Relaxed structures from a DFT study of the Lomer edge dislocation in ZnTe (F-43m)

They can include metastable forms and reference structures, such as a clean host or a free molecule. Learned potentials proposed many of the starting structures, and made any amorphous part.

A clean dipole's atoms and cell (140 Te and 140 Zn atoms), relaxed in r2SCAN:
280
Lattice="22.3829 -21.5747 -2.0278 21.0733 21.5747 2.1241 0 0 8.6483" pbc="T T T"
Zn 10.033 -8.555 0.038
Zn 14.415 -8.608 0.045
Te 12.23 -7.171 0.021
Te 16.595 -7.184 0.012
Te 7.96 -6.973 -0.004
Zn 6.177 -2.323 0.021
Te 16.172 -1.449 0.044
Te 4.097 -0.754 0.008
Te 8.344 -0.798 0.026
Te 20.078 -0.829 0.045
Zn 22.496 -20.819 0.129
Te 20.41 -19.249 0.114
Zn 18.655 -14.664 0.092
Zn 22.993 -14.649 0.111
Zn 27.333 -14.642 0.12
Te 16.53 -13.125 0.065
Te 20.839 -13.139 0.098
Te 25.186 -13.091 0.107
Te 29.563 -13.12 0.116
Zn 18.766 -8.662 0.051
Zn 23.13 -8.545 0.095
Zn 31.843 -8.42 0.12
Zn 27.461 -8.347 0.102
Te 20.898 -7.135 0.073
Te 25.203 -6.879 0.101
Te 34.082 -6.901 0.094
Te 29.652 -6.749 0.096
Zn 18.431 -2.795 0.052
Zn 22.348 -2.424 0.069
Zn 36.696 -2.309 0.093
Zn 41.051 -2.334 0.093
Zn 26.694 -2.135 0.065
Te 38.95 -0.772 0.083
Te 24.216 -0.666 0.063
Te 34.623 -0.688 0.102
Te 28.267 -0.116 0.063
Zn 14.022 -2.94 0.169
Zn 10.246 -2.551 0.162
Te 12.347 -1.064 0.793
Zn 32.091 -1.172 1.31
Zn 31.242 0.982 1.849
Te 33.271 2.677 2.144
Zn 13.854 13.043 2.142
Zn 26.849 13.156 2.145
Te 16.07 14.599 2.133
Te 20.396 14.643 2.145
Zn 22.981 19.259 2.133
Te 20.878 20.809 2.12
Zn 16.579 -11.613 2.212
Zn 20.926 -11.612 2.249
Zn 12.282 -11.44 2.22
Te 18.749 -10.129 2.226
Te 14.473 -10.046 2.218
Zn 12.155 -5.773 2.21
Zn 16.599 -5.835 2.221
Zn 20.833 -5.664 2.239
Zn 7.917 -5.568 2.2
Zn 34.174 -5.326 2.238
Te 14.394 -4.467 2.211
Te 10.108 -4.179 2.201
Te 18.629 -4.226 2.218
Te 5.96 -3.859 2.183
Te 22.767 -3.922 2.235
Te 31.953 -3.691 2.241
Zn 16.151 -0.075 2.204
Zn 19.484 0.639 2.209
Zn 39.314 0.741 2.239
Zn 4.408 0.775 2.167
Zn 8.758 0.776 2.174
Zn 23.61 0.781 2.227
Zn 35.13 0.861 2.154
Zn 27.562 1.198 2.221
Te 11.044 2.108 2.171
Te 2.302 2.332 2.154
Te 6.617 2.313 2.164
Te 17.026 2.263 2.188
Te 21.321 2.422 2.203
Te 37.293 2.377 2.237
Te 25.358 2.67 2.237
Te 29.45 2.94 2.227
Zn 13.863 6.543 2.164
Zn 9.337 6.821 2.156
Zn 18.286 6.904 2.179
Zn 35.416 6.974 2.159
Zn 22.599 7.122 2.196
Zn 26.821 7.341 2.177
Zn 31.23 7.296 2.197
Te 11.642 8.243 2.151
Te 15.984 8.28 2.164
Te 20.379 8.542 2.175
Te 29.03 8.713 2.18
Te 33.413 8.67 2.188
Te 24.652 8.755 2.18
Zn 18.219 13.053 2.151
Zn 22.562 13.168 2.16
Te 24.738 14.689 2.151
Zn 20.623 -17.732 2.279
Zn 24.935 -17.722 2.29
Te 18.523 -16.166 2.266
Te 22.814 -16.173 2.276
Te 27.148 -16.173 2.289
Zn 25.291 -11.545 2.263
Zn 29.612 -11.538 2.27
Te 23.095 -10.071 2.252
Te 31.847 -10.032 2.272
Te 27.451 -9.937 2.26
Zn 25.107 -5.324 2.267
Zn 29.551 -5.171 2.275
Te 36.467 -3.856 2.251
Te 27.184 -3.655 2.264
Te 12.356 -1.053 3.607
Zn 14.039 -2.923 4.243
Zn 10.254 -2.546 4.234
Zn 6.176 -2.323 4.342
Te 4.096 -0.754 4.329
Te 8.345 -0.798 4.327
Te 34.589 -0.726 4.349
Zn 16.293 3.749 4.339
Zn 6.891 3.828 4.334
Zn 33.216 4.089 4.344
Zn 29.096 4.491 4.304
Te 13.855 4.94 4.335
Te 9.17 5.3 4.346
Te 18.458 5.345 4.343
Te 26.91 5.859 4.31
Zn 11.63 9.849 4.312
Zn 15.979 9.869 4.323
Zn 20.358 10.07 4.337
Zn 28.973 10.18 4.334
Te 13.806 11.466 4.312
Te 18.138 11.503 4.318
Te 31.168 11.576 4.333
Te 22.488 11.662 4.329
Te 26.844 11.691 4.329
Zn 16.212 16.143 4.295
Zn 20.552 16.177 4.303
Zn 24.858 16.205 4.313
Te 18.426 17.711 4.288
Te 22.744 17.734 4.299
Te 20.36 -19.259 4.438
Zn 18.673 -14.649 4.419
Zn 22.998 -14.641 4.43
Zn 27.326 -14.632 4.445
Te 16.57 -13.08 4.388
Te 20.851 -13.125 4.413
Te 25.185 -13.079 4.431
Te 29.541 -13.091 4.442
Zn 18.756 -8.68 4.415
Zn 10.032 -8.559 4.381
Zn 14.415 -8.613 4.393
Zn 23.12 -8.558 4.414
Zn 27.448 -8.371 4.429
Zn 31.855 -8.422 4.423
Te 12.23 -7.176 4.396
Te 16.593 -7.19 4.428
Te 20.887 -7.149 4.397
Te 7.961 -6.974 4.404
Te 25.193 -6.896 4.418
Te 34.069 -6.868 4.436
Te 29.64 -6.78 4.416
Zn 18.47 -2.787 4.38
Zn 22.44 -2.409 4.394
Zn 36.709 -2.318 4.415
Zn 41.048 -2.34 4.426
Te 16.203 -1.447 4.367
Te 20.136 -0.833 4.373
Te 38.946 -0.774 4.404
Te 24.345 -0.659 4.397
Zn 11.1 3.453 4.391
Zn 20.763 3.909 4.355
Zn 37.419 3.88 4.404
Zn 24.953 4.15 4.369
Te 35.392 5.533 4.366
Te 22.754 5.615 4.353
Te 31.28 5.842 4.35
Zn 24.669 10.221 4.351
Zn 22.469 -20.814 4.453
Zn 32.668 -2.637 4.512
Zn 26.855 -2.195 4.487
Te 28.418 -0.019 4.536
Zn 30.546 1.373 5.736
Te 32.92 2.401 6.387
Te 20.874 20.808 6.445
Zn 12.274 -11.464 6.543
Te 14.472 -10.078 6.546
Zn 12.138 -5.692 6.529
Zn 16.445 -5.654 6.54
Zn 8.063 -5.402 6.522
Zn 29.75 -5.161 6.547
Te 14.251 -4.192 6.528
Te 18.611 -4.222 6.54
Te 10.243 -3.91 6.522
Te 5.981 -3.845 6.507
Zn 16.152 -0.088 6.531
Zn 19.432 0.637 6.524
Zn 8.816 0.719 6.497
Zn 4.421 0.771 6.491
Zn 23.527 0.761 6.544
Te 11.201 1.884 6.493
Te 2.3 2.323 6.478
Te 6.665 2.28 6.488
Te 16.998 2.257 6.51
Te 37.137 2.332 6.543
Te 21.262 2.419 6.523
Zn 13.874 6.55 6.492
Zn 9.308 6.877 6.48
Zn 18.296 6.903 6.503
Zn 22.619 7.111 6.516
Zn 35.466 7.052 6.503
Zn 26.871 7.26 6.511
Zn 31.208 7.302 6.496
Te 11.642 8.251 6.478
Te 15.994 8.281 6.487
Te 20.394 8.534 6.498
Te 24.696 8.711 6.498
Te 29.022 8.718 6.496
Te 33.404 8.671 6.499
Zn 13.836 13.06 6.471
Zn 18.213 13.055 6.478
Zn 22.555 13.18 6.484
Zn 26.851 13.155 6.511
Te 16.064 14.602 6.464
Te 20.388 14.649 6.469
Te 24.739 14.689 6.478
Zn 22.979 19.26 6.461
Zn 20.616 -17.73 6.593
Zn 24.929 -17.719 6.607
Te 18.51 -16.171 6.574
Te 22.808 -16.168 6.593
Te 27.145 -16.174 6.603
Zn 16.59 -11.623 6.564
Zn 20.954 -11.633 6.583
Zn 25.295 -11.545 6.596
Zn 29.617 -11.534 6.609
Te 18.775 -10.166 6.565
Te 23.104 -10.067 6.584
Te 31.845 -10.017 6.599
Te 27.454 -9.938 6.598
Zn 20.816 -5.669 6.552
Zn 25.092 -5.337 6.575
Zn 34.056 -5.265 6.611
Te 22.752 -3.925 6.558
Te 36.436 -3.847 6.582
Te 27.197 -3.727 6.612
Zn 34.955 0.753 6.552
Zn 39.227 0.75 6.567
Te 25.199 2.708 6.554
Te 29.047 3.239 6.575
Zn 27.357 1.242 6.674
Te 31.936 -3.602 6.769
Zn 11.089 3.446 8.596
Zn 6.888 3.828 8.639
Zn 33.16 4.036 8.56
Te 9.167 5.301 8.618
Te 35.36 5.499 8.614
Zn 11.624 9.855 8.637
Zn 15.977 9.866 8.646
Zn 24.641 10.203 8.648
Te 13.806 11.463 8.63
Te 18.135 11.5 8.64
Te 22.478 11.663 8.642
Zn 16.19 16.159 8.62
Zn 20.557 16.175 8.63
Zn 24.878 16.205 8.637
Te 18.426 17.705 8.615
Te 22.756 17.73 8.623
Zn 16.302 3.752 8.671
Zn 20.778 3.91 8.687
Zn 37.404 3.866 8.695
Zn 24.966 4.145 8.735
Te 13.862 4.939 8.65
Te 18.468 5.344 8.669
Te 22.769 5.619 8.691
Te 26.939 5.841 8.707
Te 31.309 5.87 8.666
Zn 20.353 10.067 8.655
Zn 28.968 10.163 8.664
Te 31.163 11.552 8.659
Te 26.822 11.651 8.653
Zn 29.157 4.508 8.841

A clean dipole's atoms and cell (140 Te and 140 Zn atoms), relaxed in r2SCAN:
280
Lattice="22.2499 -21.6917 -2.3096 20.985 21.6917 2.0166 0 0 8.6483" pbc="T T T"
Zn 36.158 -2.299 -0.307
Zn 40.547 -2.333 -0.276
Te 38.44 -0.767 -0.283
Zn 26.871 -14.692 -0.153
Te 29.062 -13.12 -0.169
Zn 31.293 -8.371 -0.21
Te 33.532 -6.848 -0.239
Zn 17.629 -2.742 -0.153
Te 15.439 -1.275 -0.161
Zn 22.088 -20.935 -0.136
Te 20.003 -19.364 -0.135
Te 24.29 -19.357 -0.14
Zn 18.259 -14.746 -0.139
Zn 22.568 -14.73 -0.146
Te 16.171 -13.168 -0.118
Te 20.425 -13.217 -0.15
Te 24.733 -13.138 -0.146
Zn 13.985 -8.751 -0.06
Zn 18.284 -8.752 -0.09
Zn 22.565 -8.598 -0.13
Zn 26.907 -8.354 -0.149
Te 20.354 -7.157 -0.137
Te 24.623 -6.932 -0.111
Te 29.086 -6.715 -0.149
Zn 21.628 -2.421 -0.12
Zn 25.903 -2.263 -0.105
Te 19.367 -0.836 -0.14
Te 23.531 -0.688 -0.114
Te 27.461 -0.21 -0.093
Zn 9.621 -8.7 -0.012
Te 11.803 -7.311 -0.004
Te 16.121 -7.282 -0.037
Zn 5.965 -2.326 -0.005
Te 3.871 -0.762 0.001
Te 8.207 -0.779 -0.048
Te 7.593 -7.051 0.08
Zn 9.738 -2.836 0.083
Te 31.368 -3.58 1.751
Zn 34.507 0.972 1.826
Zn 33.497 -5.226 1.898
Te 35.899 -3.815 1.872
Te 12.099 -0.126 1.934
Zn 38.794 0.761 1.877
Te 36.761 2.379 1.873
Te 32.499 2.512 1.859
Zn 34.982 7.085 1.912
Zn 20.228 -17.831 2.025
Zn 24.528 -17.815 2.018
Te 18.144 -16.253 2.023
Te 22.414 -16.26 2.022
Te 26.737 -16.251 2.008
Zn 20.499 -11.738 2.028
Zn 24.803 -11.585 2.017
Zn 29.107 -11.537 1.994
Te 18.341 -10.261 2.036
Te 22.602 -10.126 2.028
Te 31.304 -9.973 1.967
Te 26.943 -9.949 2.009
Zn 20.179 -5.671 2.02
Zn 15.844 -5.646 2.021
Zn 24.453 -5.349 2.042
Zn 29.148 -5.101 2.044
Te 17.987 -4.196 2
Te 13.679 -4.125 1.963
Te 22.115 -3.928 2.036
Zn 14.682 0.153 1.973
Zn 18.757 0.611 2.044
Zn 22.928 0.776 2.049
Te 16.341 2.144 2.03
Te 20.665 2.376 2.042
Zn 17.805 6.894 2.038
Zn 22.107 7.107 2.044
Zn 30.686 7.223 1.983
Te 19.897 8.556 2.039
Te 32.87 8.633 1.953
Te 24.207 8.684 2.046
Te 28.508 8.676 2.004
Zn 17.81 13.155 2.044
Zn 22.146 13.212 2.04
Te 15.673 14.732 2.042
Te 20.004 14.731 2.037
Te 24.323 14.757 2.033
Zn 22.635 19.361 2.028
Te 20.534 20.921 2.028
Zn 16.168 -11.717 2.059
Te 14.025 -10.22 2.087
Zn 11.759 -5.811 2.12
Te 26.525 -3.707 2.062
Te 10.677 2.243 2.116
Te 24.755 2.607 2.073
Te 29.023 2.827 2.098
Zn 13.404 6.723 2.079
Zn 8.956 6.964 2.129
Zn 26.368 7.2 2.053
Te 11.226 8.417 2.099
Te 15.553 8.385 2.058
Zn 13.441 13.201 2.061
Zn 26.401 13.172 2.059
Zn 7.685 -5.513 2.237
Te 5.688 -3.852 2.168
Zn 8.413 0.696 2.162
Zn 4.132 0.762 2.169
Zn 27.047 1.31 2.152
Te 6.352 2.32 2.156
Te 9.867 -4.013 2.38
Zn 32.746 4.125 3.858
Zn 32.16 -2.531 3.953
Zn 36.198 -2.261 4.021
Zn 40.568 -2.34 4.044
Te 15.553 -1.317 4.035
Te 38.474 -0.764 4.041
Te 34.107 -0.644 3.998
Zn 36.945 3.931 4.013
Te 34.923 5.578 4.047
Te 29.073 -13.136 4.149
Zn 31.306 -8.372 4.14
Te 16.112 -7.273 4.099
Te 33.519 -6.818 4.088
Zn 28.635 4.304 4.141
Zn 32.823 10.07 4.122
Te 30.64 11.519 4.15
Zn 22.111 -20.934 4.188
Te 20.028 -19.363 4.188
Te 24.314 -19.356 4.18
Zn 18.251 -14.752 4.197
Zn 22.567 -14.73 4.19
Zn 26.872 -14.695 4.169
Te 16.147 -13.195 4.216
Te 20.42 -13.223 4.202
Te 24.734 -13.139 4.18
Zn 13.978 -8.743 4.234
Zn 18.278 -8.74 4.152
Zn 22.553 -8.594 4.185
Zn 26.887 -8.366 4.172
Te 11.795 -7.307 4.246
Te 20.346 -7.146 4.188
Te 24.613 -6.932 4.187
Te 29.073 -6.742 4.166
Zn 17.734 -2.76 4.163
Zn 21.701 -2.423 4.203
Zn 25.991 -2.215 4.232
Te 19.444 -0.833 4.219
Te 23.606 -0.682 4.207
Zn 15.862 3.65 4.212
Zn 20.243 3.883 4.206
Zn 24.432 4.138 4.191
Te 13.446 5.093 4.236
Te 17.943 5.336 4.207
Te 22.233 5.598 4.205
Te 26.464 5.747 4.224
Te 30.753 5.798 4.155
Zn 15.552 9.982 4.22
Zn 19.905 10.095 4.204
Zn 28.457 10.115 4.173
Zn 24.186 10.17 4.208
Te 13.398 11.617 4.232
Te 17.72 11.595 4.206
Te 22.046 11.685 4.201
Te 26.345 11.659 4.199
Zn 15.793 16.302 4.195
Zn 20.174 16.269 4.197
Zn 24.485 16.284 4.191
Te 18.055 17.821 4.193
Te 22.383 17.835 4.193
Zn 9.622 -8.708 4.282
Te 7.573 -7.084 4.336
Zn 5.997 -2.337 4.337
Te 3.896 -0.768 4.336
Zn 6.615 3.867 4.323
Te 8.889 5.354 4.269
Zn 11.215 10.03 4.26
Zn 13.569 -2.929 4.399
Te 8.234 -0.793 4.356
Te 27.683 -0.258 4.392
Zn 11.053 3.729 4.423
Zn 10.237 -2.448 4.634
Te 35.947 -3.824 6.185
Te 31.397 -3.56 6.242
Te 12.177 -1.343 6.19
Zn 14.722 -0.162 6.217
Zn 38.832 0.752 6.207
Zn 34.66 0.91 6.166
Te 36.833 2.41 6.176
Te 32.888 2.823 6.195
Zn 34.95 7.043 6.227
Zn 24.535 -17.823 6.343
Te 22.422 -16.271 6.347
Te 26.735 -16.248 6.335
Zn 20.456 -11.682 6.349
Zn 24.794 -11.582 6.341
Zn 29.1 -11.545 6.309
Te 22.596 -10.114 6.349
Te 31.304 -9.993 6.289
Te 26.938 -9.948 6.336
Zn 28.881 -5.172 6.319
Zn 33.627 -5.246 6.268
Te 14.004 -4.657 6.308
Te 18.016 -4.203 6.343
Te 16.173 2.07 6.342
Zn 30.7 7.226 6.324
Te 32.874 8.637 6.293
Te 28.516 8.673 6.342
Zn 20.235 -17.835 6.352
Te 18.144 -16.269 6.354
Zn 16.16 -11.695 6.367
Te 14.026 -10.176 6.407
Te 18.296 -10.182 6.351
Zn 16.177 -6.021 6.359
Zn 20.21 -5.655 6.354
Zn 24.426 -5.416 6.365
Te 22.148 -3.927 6.368
Te 26.488 -3.754 6.378
Zn 18.647 0.647 6.356
Zn 22.894 0.765 6.367
Zn 8.617 0.869 6.442
Zn 26.779 1.251 6.413
Te 20.605 2.365 6.365
Te 24.633 2.685 6.379
Te 28.79 2.923 6.429
Zn 13.417 6.714 6.404
Zn 8.968 6.931 6.441
Zn 17.82 6.908 6.366
Zn 22.128 7.094 6.379
Zn 26.369 7.209 6.379
Te 11.229 8.406 6.418
Te 15.56 8.384 6.382
Te 19.916 8.555 6.368
Te 24.211 8.692 6.379
Zn 13.427 13.219 6.39
Zn 17.805 13.157 6.363
Zn 22.14 13.211 6.361
Zn 26.378 13.154 6.352
Te 15.669 14.736 6.357
Te 19.999 14.732 6.36
Te 24.316 14.757 6.352
Zn 22.653 19.363 6.354
Te 20.548 20.919 6.354
Zn 11.788 -5.936 6.454
Zn 7.597 -5.646 6.522
Te 5.686 -3.878 6.493
Zn 4.171 0.777 6.489
Te 10.937 2.137 6.47
Te 6.404 2.319 6.485
Te 9.8 -4.244 6.555
Zn 29.241 -0.401 6.618
Zn 30.887 1.372 6.564
Zn 31.709 -1.054 7.172
Zn 13.476 -2.9 8.132
Te 34.127 -0.577 8.271
Zn 36.944 3.907 8.369
Te 34.957 5.595 8.408
Zn 15.853 3.639 8.506
Zn 11.021 3.764 8.482
Zn 20.242 3.882 8.525
Zn 32.806 4.138 8.54
Te 17.938 5.33 8.516
Te 22.241 5.585 8.544
Te 26.464 5.744 8.539
Te 30.758 5.778 8.474
Zn 15.555 9.981 8.542
Zn 19.907 10.102 8.527
Zn 28.468 10.14 8.496
Zn 32.83 10.1 8.451
Zn 24.205 10.188 8.539
Te 13.399 11.613 8.548
Te 17.72 11.599 8.528
Te 30.649 11.556 8.478
Te 22.052 11.689 8.527
Te 26.361 11.691 8.532
Zn 15.826 16.277 8.522
Zn 20.176 16.266 8.522
Zn 24.477 16.278 8.516
Te 18.061 17.822 8.52
Te 22.38 17.833 8.516
Zn 6.613 3.872 8.635
Zn 24.447 4.121 8.577
Te 13.442 5.096 8.57
Te 8.871 5.378 8.629
Zn 11.218 10.02 8.58
Zn 28.631 4.304 8.695

A clean dipole's atoms and cell (140 Te and 140 Zn atoms), relaxed in r2SCAN:
280
Lattice="21.5197 -21.7345 -2.1641 21.5286 21.7345 2.1601 0 0 8.6483" pbc="T T T"
Zn 21.641 -19.409 -0.016
Te 19.604 -17.795 -0.01
Te 23.882 -17.846 -0.008
Zn 22.167 -13.21 -0.001
Zn 26.473 -13.231 -0.003
Zn 17.945 -13.1 0.004
Zn 13.661 -12.974 -0.008
Te 24.331 -11.656 -0.003
Te 28.705 -11.719 -0.003
Te 11.479 -11.553 -0.002
Te 15.842 -11.559 -0.004
Te 20.092 -11.601 0
Zn 9.324 -7.234 -0.002
Zn 13.635 -7.234 -0.003
Zn 17.883 -7.13 -0.002
Zn 22.05 -7.006 -0.004
Zn 26.374 -6.982 -0.004
Zn 30.784 -6.841 -0.004
Zn 35.225 -6.842 -0.004
Te 11.48 -5.806 -0.002
Te 7.242 -5.682 -0.002
Te 15.717 -5.682 -0.002
Te 19.874 -5.458 -0.003
Te 24.148 -5.437 -0.004
Te 28.493 -5.368 -0.004
Te 37.516 -5.368 -0.005
Te 33.005 -5.186 -0.004
Zn 10.318 -1.044 -0.002
Zn 12.643 -1.045 -0.002
Zn 5.977 -0.891 -0.002
Zn 16.983 -0.89 -0.003
Zn 1.68 -0.804 -0.001
Zn 21.281 -0.803 -0.003
Zn 25.642 -0.766 -0.003
Zn 30.037 -0.778 -0.004
Zn 35.974 -0.778 -0.004
Zn 40.367 -0.766 -0.005
Te 9.501 -2.741 2.034
Te 13.46 -2.741 2.034
Zn 8.885 2.113 2.116
Zn 14.078 2.113 2.115
Zn 4.445 2.293 2.15
Zn 18.519 2.293 2.148
Zn 22.843 2.325 2.146
Te 11.482 3.359 2.15
Te 28.893 4.249 2.139
Te 37.121 4.251 2.138
Te 21.277 -20.913 2.159
Zn 19.843 -16.286 2.159
Zn 24.128 -16.318 2.158
Te 26.367 -14.797 2.158
Te 22.033 -14.74 2.158
Te 17.863 -14.587 2.159
Zn 11.479 -10.107 2.161
Zn 15.834 -10.108 2.16
Zn 20.092 -10.107 2.162
Zn 24.33 -10.104 2.159
Zn 28.689 -10.112 2.157
Zn 33.004 -10.111 2.158
Te 9.3 -8.682 2.16
Te 13.658 -8.682 2.16
Te 17.953 -8.595 2.163
Te 22.182 -8.527 2.161
Te 26.487 -8.548 2.16
Te 30.842 -8.459 2.156
Zn 11.48 -4.382 2.181
Zn 7.363 -4.211 2.151
Zn 15.598 -4.211 2.151
Zn 19.644 -3.94 2.158
Zn 23.915 -3.891 2.15
Zn 28.332 -3.795 2.153
Zn 37.677 -3.796 2.152
Zn 33.006 -3.613 2.176
Te 5.521 -2.391 2.163
Te 17.44 -2.39 2.162
Te 21.669 -2.321 2.16
Te 25.985 -2.291 2.163
Te 40.023 -2.292 2.162
Te 30.46 -2.189 2.197
Te 35.548 -2.19 2.196
Zn 27.098 2.378 2.159
Zn 38.914 2.377 2.158
Te 6.779 3.774 2.162
Te 16.185 3.774 2.162
Te 20.602 3.888 2.155
Te 24.88 3.939 2.152
Te 33.007 4.491 2.182
Zn 9.328 8.344 2.162
Zn 13.638 8.343 2.161
Zn 18.013 8.503 2.16
Zn 22.319 8.524 2.162
Zn 26.541 8.633 2.165
Zn 30.825 8.76 2.153
Te 11.483 10.002 2.16
Te 15.782 10.015 2.161
Te 20.155 10.078 2.16
Te 24.394 10.133 2.162
Te 28.645 10.175 2.157
Zn 26.606 14.604 2.159
Zn 22.438 14.728 2.158
Zn 18.115 14.751 2.159
Te 20.341 16.297 2.159
Te 24.614 16.276 2.159
Zn 31.041 2.815 2.267
Zn 34.973 2.816 2.266
Zn 21.641 -19.409 4.334
Te 19.604 -17.795 4.328
Te 23.881 -17.846 4.325
Zn 22.169 -13.213 4.319
Zn 26.474 -13.231 4.32
Zn 17.944 -13.102 4.315
Zn 13.661 -12.976 4.327
Te 24.331 -11.657 4.32
Te 28.706 -11.718 4.319
Te 11.479 -11.556 4.322
Te 15.841 -11.56 4.323
Te 20.093 -11.606 4.318
Zn 9.313 -7.237 4.322
Zn 13.646 -7.237 4.322
Zn 17.874 -7.114 4.321
Zn 22.058 -6.998 4.322
Zn 26.376 -6.975 4.321
Zn 30.776 -6.853 4.32
Zn 35.233 -6.854 4.32
Te 11.479 -5.819 4.322
Te 7.253 -5.661 4.322
Te 15.706 -5.661 4.322
Te 19.877 -5.455 4.321
Te 24.154 -5.423 4.321
Te 28.498 -5.361 4.32
Te 37.51 -5.362 4.32
Te 33.005 -5.218 4.32
Zn 9.398 -1.672 4.322
Zn 13.563 -1.672 4.322
Zn 5.985 -0.883 4.323
Zn 16.976 -0.883 4.322
Zn 1.764 -0.813 4.323
Zn 21.198 -0.812 4.321
Zn 25.43 -0.774 4.321
Zn 40.58 -0.774 4.319
Zn 29.719 -0.645 4.32
Zn 36.289 -0.646 4.32
Te 8.357 0.663 4.322
Te 14.605 0.663 4.322
Te 4.013 0.789 4.323
Te 18.949 0.788 4.321
Te 23.205 0.821 4.321
Te 27.405 0.87 4.321
Te 38.604 0.869 4.319
Te 31.301 1.318 4.32
Te 34.713 1.321 4.32
Zn 11.482 4.999 4.322
Zn 6.971 5.335 4.322
Zn 15.994 5.335 4.322
Zn 20.357 5.416 4.321
Zn 24.642 5.448 4.321
Zn 28.799 5.694 4.32
Zn 37.215 5.695 4.319
Zn 33.007 5.943 4.32
Te 9.312 6.719 4.322
Te 13.653 6.719 4.322
Te 18.118 6.936 4.322
Te 22.452 6.994 4.32
Te 26.623 7.146 4.32
Te 30.826 7.322 4.32
Te 35.188 7.323 4.319
Zn 15.799 11.622 4.321
Zn 20.158 11.63 4.322
Zn 24.396 11.627 4.323
Zn 28.653 11.626 4.321
Te 26.535 13.139 4.325
Te 18.001 13.186 4.323
Te 22.305 13.206 4.323
Te 13.646 13.275 4.319
Zn 20.574 17.842 4.313
Zn 24.845 17.794 4.32
Te 22.82 19.414 4.322
Te 30.46 -2.189 6.444
Te 35.548 -2.19 6.444
Zn 31.041 2.816 6.373
Zn 34.973 2.817 6.374
Te 21.148 -20.929 6.483
Zn 19.859 -16.275 6.483
Zn 24.139 -16.31 6.483
Te 26.375 -14.795 6.483
Te 22.044 -14.732 6.484
Te 17.886 -14.566 6.484
Zn 11.479 -10.106 6.483
Zn 15.838 -10.104 6.483
Zn 20.089 -10.114 6.481
Zn 24.328 -10.105 6.482
Zn 28.688 -10.114 6.483
Zn 33.003 -10.112 6.482
Te 9.3 -8.683 6.485
Te 13.659 -8.682 6.484
Te 17.956 -8.593 6.48
Te 22.18 -8.531 6.481
Te 26.486 -8.549 6.481
Te 30.842 -8.46 6.485
Zn 11.48 -4.382 6.463
Zn 7.363 -4.211 6.493
Zn 15.597 -4.211 6.493
Zn 19.643 -3.941 6.484
Zn 23.915 -3.891 6.491
Zn 28.332 -3.795 6.488
Zn 37.677 -3.796 6.487
Zn 33.007 -3.613 6.464
Te 5.521 -2.391 6.482
Te 17.44 -2.391 6.481
Te 21.669 -2.321 6.482
Te 25.986 -2.291 6.478
Te 40.023 -2.291 6.477
Zn 8.885 2.113 6.529
Zn 14.078 2.113 6.528
Zn 4.444 2.293 6.496
Zn 18.519 2.293 6.495
Zn 22.843 2.325 6.496
Zn 27.098 2.378 6.483
Zn 38.914 2.378 6.481
Te 11.482 3.359 6.494
Te 6.779 3.774 6.482
Te 16.185 3.774 6.482
Te 20.602 3.888 6.488
Te 24.88 3.939 6.49
Te 28.892 4.25 6.501
Te 37.121 4.251 6.501
Te 33.006 4.492 6.458
Zn 9.328 8.344 6.483
Zn 13.638 8.344 6.483
Zn 18.012 8.503 6.483
Zn 22.318 8.521 6.481
Zn 26.543 8.631 6.476
Zn 30.825 8.758 6.487
Te 11.483 10.002 6.484
Te 15.781 10.016 6.483
Te 20.155 10.076 6.483
Te 24.394 10.128 6.48
Te 28.645 10.174 6.484
Zn 26.614 14.621 6.482
Zn 22.43 14.736 6.484
Zn 18.113 14.759 6.484
Te 20.334 16.311 6.484
Te 24.611 16.279 6.483
Te 9.501 -2.741 6.61
Te 13.459 -2.741 6.61
Te 8.306 0.616 8.647
Te 14.654 0.616 8.646
Te 3.971 0.771 8.647
Te 18.99 0.771 8.645
Te 23.333 0.805 8.645
Te 27.704 0.881 8.645
Te 38.307 0.882 8.643
Te 31.556 1.429 8.644
Te 34.457 1.429 8.644
Zn 11.482 5.016 8.646
Zn 6.976 5.33 8.647
Zn 15.989 5.33 8.646
Zn 20.346 5.424 8.646
Zn 24.626 5.459 8.645
Zn 28.774 5.735 8.645
Zn 37.241 5.736 8.644
Zn 33.007 5.883 8.644
Te 9.31 6.724 8.646
Te 13.655 6.724 8.646
Te 18.11 6.939 8.646
Te 22.441 7.002 8.646
Te 26.6 7.167 8.645
Te 30.841 7.307 8.645
Te 35.173 7.307 8.644
Zn 15.799 11.62 8.647
Zn 20.159 11.628 8.645
Zn 24.398 11.62 8.642
Zn 28.649 11.63 8.644
Te 26.532 13.141 8.641
Te 18.001 13.185 8.644
Te 22.308 13.203 8.643
Te 13.646 13.274 8.649
Zn 24.845 17.793 8.646
Te 22.82 19.413 8.644
Zn 20.574 17.843 8.654
